Relaxed structures: P3121 GaAsO4(01-12) on P2/c ScTaO4(110)

1 cell of GaAsO4(01-12) on 2 of ScTaO4(110), with [2-1-10] along [001]; the film is strained by +4.9% and +3.1% in the plane and −1.0% along its normal. The learned potential PET-MAD placed the film on the substrate, for up to three pairs of terminations. DFT then relaxed up to 6 Å on each side of the interface, with the rest of the substrate held and the rest of the film rigid, and the same atoms of each slab alone.

The interface (18 As, 18 Ga, 152 O, 20 Sc and 20 Ta atoms), relaxed in r2SCAN+rVV10:
228
Lattice="5.1084 0 0 -0.2442 14.8684 0 0 0 51.84" pbc="T T F"
O 1.364 0.898 6.555
O 1.822 4.347 6.619
O 1.242 8.332 6.555
O 1.7 11.781 6.619
Sc 1.596 6.354 7.189
Sc 1.474 13.788 7.189
Ta 1.345 2.64 7.299
Ta 1.222 10.075 7.299
O 4.725 3.022 7.712
O 4.603 10.456 7.712
O 3.352 6.916 7.81
O 3.229 14.351 7.81
O 2.232 2.359 8.933
O 0.611 6.033 8.946
O 2.11 9.793 8.933
O 0.489 13.467 8.946
Ta 4.027 6.923 9.535
Ta 3.905 14.357 9.535
Sc 4.025 3.192 9.583
Sc 3.903 10.627 9.583
O 4.88 1.213 9.783
O 3.115 5.03 9.818
O 4.758 8.648 9.783
O 2.993 12.464 9.818
O 0.668 3.717 10.634
O 2.382 7.325 10.588
O 0.546 11.152 10.634
O 2.26 14.759 10.588
Sc 1.496 1.682 10.848
Ta 1.472 5.409 10.849
Sc 1.373 9.116 10.848
Ta 1.349 12.844 10.849
O 4.951 6.382 11.379
O 4.829 13.817 11.379
O 3.219 2.675 11.503
O 3.097 10.109 11.503
O 2.223 5.328 12.577
O 2.101 12.762 12.577
O 0.537 1.627 12.677
O 0.415 9.061 12.677
Ta 4.014 2.616 13.213
Sc 3.953 6.332 13.213
Ta 3.892 10.05 13.213
Sc 3.831 13.766 13.213
O 4.777 4.335 13.417
O 4.655 11.769 13.417
O 3.092 0.713 13.45
O 2.97 8.148 13.45
O 2.383 2.98 14.276
O 0.575 6.793 14.309
O 2.261 10.414 14.276
O 0.453 14.227 14.309
Ta 1.46 1.078 14.514
Sc 1.399 4.796 14.513
Ta 1.338 8.512 14.514
Sc 1.277 12.23 14.513
O 4.937 2.066 15.049
O 4.815 9.5 15.049
O 3.13 5.8 15.149
O 3.007 13.234 15.149
O 2.223 0.995 16.243
O 2.101 8.429 16.243
O 0.415 4.729 16.343
O 0.293 12.163 16.343
Sc 3.953 1.999 16.879
Ta 3.892 5.717 16.878
Sc 3.831 9.433 16.879
Ta 3.77 13.151 16.878
O 4.777 0.002 17.083
O 2.97 3.815 17.116
O 4.655 7.436 17.083
O 2.847 11.249 17.116
O 2.261 6.082 17.942
O 2.139 13.516 17.942
O 0.575 2.46 17.975
O 0.453 9.895 17.975
Sc 1.399 0.463 18.179
Ta 1.338 4.179 18.179
Sc 1.277 7.897 18.179
Ta 1.216 11.614 18.179
O 4.815 5.168 18.715
O 4.693 12.602 18.715
O 3.129 1.467 18.815
O 3.007 8.901 18.815
O 2.092 4.115 19.908
O 1.99 11.546 19.909
O 0.425 0.405 19.999
O 0.316 7.83 19.998
Ta 3.898 1.394 20.538
Sc 3.828 5.103 20.521
Ta 3.798 8.81 20.517
Sc 3.736 12.502 20.562
O 4.542 10.538 20.715
O 4.659 3.099 20.758
O 2.856 6.909 20.763
O 2.75 14.313 20.804
O 2.268 1.76 21.592
O 2.18 9.185 21.604
O 0.407 5.579 21.688
O 0.326 12.978 21.676
Sc 1.178 10.975 21.824
Ta 1.119 14.703 21.836
Sc 1.281 3.573 21.876
Ta 1.263 7.275 21.88
O 4.735 8.293 22.35
O 4.8 0.785 22.367
O 2.989 4.585 22.464
O 2.868 11.841 22.62
O 2.113 7.272 23.527
O 0.143 10.708 23.566
O 1.783 14.718 23.566
O 0.395 3.662 23.68
Ta 4.064 4.742 24.005
Sc 3.906 0.218 24.067
Sc 3.762 8.174 24.105
Ta 3.802 11.536 24.257
O 4.638 6.45 24.378
O 4.173 13.312 24.645
O 2.741 9.943 24.903
O 4.454 1.675 25.315
O 3.069 4.225 25.498
O 4.629 11.133 26.19
O 4.038 8.296 26.495
Ga 2.438 9.321 26.633
O 1.544 13.104 26.573
As 4.821 1.485 26.929
O 1.506 7.746 26.93
O 4.933 5.642 27.043
O 1.366 1.238 27.191
Ga 3.565 4.402 27.221
As 0.63 11.825 27.218
O 4.052 0.045 27.369
As -0.033 7.266 27.403
Ga 2.025 14.562 27.596
O 1.745 10.622 27.711
O 4.381 2.853 27.822
O 2.381 4.979 28.512
O 4.874 12.422 28.52
O 4.761 7.393 29.057
O 2.025 14.155 29.378
O 4.255 1.171 30
O 1.824 8.794 30.006
As 2.355 4.53 30.146
O 1.471 3.107 30.323
Ga 4.851 11.98 30.288
Ga 0.795 7.349 30.511
O 3.923 10.413 30.506
As 3.119 14.709 30.532
O 3.93 4.23 30.665
O 1.471 11.557 30.719
Ga 4.88 2.667 30.864
As 2.32 10.116 30.919
O 4.154 13.488 31.05
O 1.776 5.842 31.065
O 2.373 0.286 31.808
O 4.753 7.668 31.906
O 2.145 9.637 32.521
O 4.875 2.148 32.626
O 4.217 11.502 33.34
O 1.756 3.846 33.367
As 4.9 7.219 33.53
Ga 2.207 14.651 33.572
O 4.05 5.789 33.78
O 1.29 13.078 33.845
As 0.798 2.55 33.906
Ga 3.303 9.986 33.9
O 1.396 6.931 33.985
O 3.924 14.203 34.053
Ga 2.331 5.36 34.256
As 4.795 12.781 34.287
O 1.8 1.282 34.433
O 4.286 8.504 34.449
O 4.884 2.948 35.191
O 2.155 10.33 35.289
O 4.656 12.299 35.905
O 2.277 4.81 36.01
O 1.619 14.164 36.723
O 4.266 6.508 36.751
As 2.302 9.881 36.913
Ga 4.961 2.444 36.956
O 4.044 0.872 37.228
O 1.452 8.451 37.163
As 3.309 5.212 37.289
Ga 0.705 12.648 37.284
O 1.57 1.996 37.436
O 3.906 9.593 37.368
Ga 4.841 8.022 37.639
As 2.441 0.575 37.671
O 4.311 3.944 37.817
O 1.688 11.166 37.832
O 2.286 5.61 38.575
O 4.665 12.992 38.673
O 2.302 0.093 39.288
O 4.788 7.472 39.393
O 4.374 1.958 40.107
O 1.668 9.171 40.134
Ga 2.364 5.106 40.339
As 4.813 12.543 40.297
O 1.432 3.493 40.353
O 3.871 11.174 40.45
Ga 3.427 0.512 40.647
O 4.141 4.711 40.69
As 0.696 7.893 40.655
O 1.27 12.254 40.821
As 4.989 3.295 40.96
O 1.707 6.636 41.127
Ga 2.229 10.636 41.102
O 4.237 13.887 41.291
O 4.753 8.308 41.895
O 2.264 0.948 41.972
O 4.986 2.894 42.627
O 2.142 4.699 42.66
O 2.282 10.111 42.822
O 4.4 11.737 43.18
Ga 4.575 13.486 43.333
As 2.321 0.463 43.592
Ga 1.298 3.371 43.716
Ga 4.721 7.851 43.677
O 1.162 13.945 43.796
O 3.899 0.036 44.011
As 2.198 5.846 43.975
O 1.342 7.279 44.01
O 3.811 6.288 44.149
As 3.303 10.693 44.087
O 1.876 1.81 44.494
O 4.224 9.338 44.561
O 1.531 4.678 45.051
O 2.593 11.507 45.278

The strained slab of P3121 GaAsO4(01-12) alone (18 As, 18 Ga and 72 O atoms), relaxed in r2SCAN+rVV10:
108
Lattice="5.1084 0 0 -0.2442 14.8684 0 0 0 33.6" pbc="T T F"
O 0.153 11.036 7.189
O 4.235 3.169 7.386
O 1.58 13.394 7.807
O 4.281 6.085 7.902
As 0.769 11.985 8.335
O 4.017 0.57 8.413
O 1.374 1.584 8.389
O 1.175 7.876 8.412
As 4.859 2.012 8.493
Ga 3.863 4.474 8.693
Ga 2.047 14.863 8.744
As 4.726 7.404 8.844
O 3.794 8.79 8.79
Ga 2.076 9.282 9.128
O 1.913 11.044 9.301
O 4.795 12.56 9.551
O 4.712 3.159 9.802
O 2.423 4.892 9.78
O 4.746 6.793 10.424
O 2.095 14.307 10.501
O 1.66 8.893 11.138
O 4.349 1.158 11.261
Ga 4.741 12.07 11.278
As 2.426 4.516 11.45
O 3.761 10.504 11.609
O 1.603 3.083 11.725
As 3.132 14.751 11.748
Ga 0.774 7.284 11.756
Ga 4.923 2.729 12.035
O 3.967 4.327 12.09
O 1.238 11.598 12.072
As 2.2 10.246 12.153
O 1.762 5.849 12.267
O 4.14 13.494 12.251
O 2.36 0.292 13.009
O 4.739 7.674 13.108
O 2.132 9.644 13.723
O 4.861 2.154 13.828
O 4.203 11.508 14.541
O 1.742 3.853 14.569
As 4.886 7.225 14.731
Ga 2.193 14.657 14.774
O 4.036 5.796 14.981
O 1.276 13.085 15.046
As 0.784 2.556 15.107
Ga 3.29 9.993 15.102
O 1.382 6.937 15.186
O 3.91 14.209 15.255
Ga 2.317 5.367 15.458
As 4.781 12.788 15.489
O 1.787 1.288 15.635
O 4.272 8.511 15.65
O 4.87 2.955 16.393
O 2.141 10.336 16.491
O 4.642 12.306 17.106
O 2.264 4.817 17.211
O 1.605 14.171 17.925
O 4.252 6.515 17.952
As 2.288 9.887 18.115
Ga 4.948 2.451 18.157
O 4.031 0.878 18.43
O 1.439 8.458 18.365
As 3.295 5.218 18.491
Ga 0.692 12.655 18.485
O 1.556 2.003 18.638
O 3.893 9.599 18.57
Ga 4.827 8.029 18.841
As 2.427 0.582 18.872
O 4.297 3.95 19.018
O 1.674 11.173 19.034
O 2.272 5.617 19.776
O 4.652 12.999 19.875
O 2.288 0.1 20.49
O 4.774 7.479 20.595
O 4.36 1.964 21.308
O 1.654 9.177 21.336
Ga 2.35 5.113 21.541
As 4.799 12.55 21.498
O 1.418 3.5 21.554
O 3.857 11.181 21.652
Ga 3.414 0.519 21.849
O 4.127 4.718 21.892
As 0.683 7.899 21.857
O 1.256 12.26 22.023
As 4.976 3.301 22.162
O 1.693 6.642 22.328
Ga 2.215 10.643 22.304
O 4.224 13.894 22.493
O 4.74 8.315 23.097
O 2.25 0.954 23.174
O 4.972 2.901 23.829
O 2.129 4.706 23.861
O 2.268 10.118 24.023
O 4.387 11.744 24.381
Ga 4.561 13.492 24.535
As 2.308 0.469 24.794
Ga 1.284 3.377 24.917
Ga 4.707 7.858 24.879
O 1.149 13.952 24.997
O 3.885 0.043 25.213
As 2.185 5.852 25.177
O 1.328 7.286 25.211
As 3.289 10.7 25.288
O 3.797 6.295 25.35
O 1.862 1.817 25.695
O 4.211 9.345 25.762
O 1.517 4.684 26.252
O 2.58 11.513 26.48
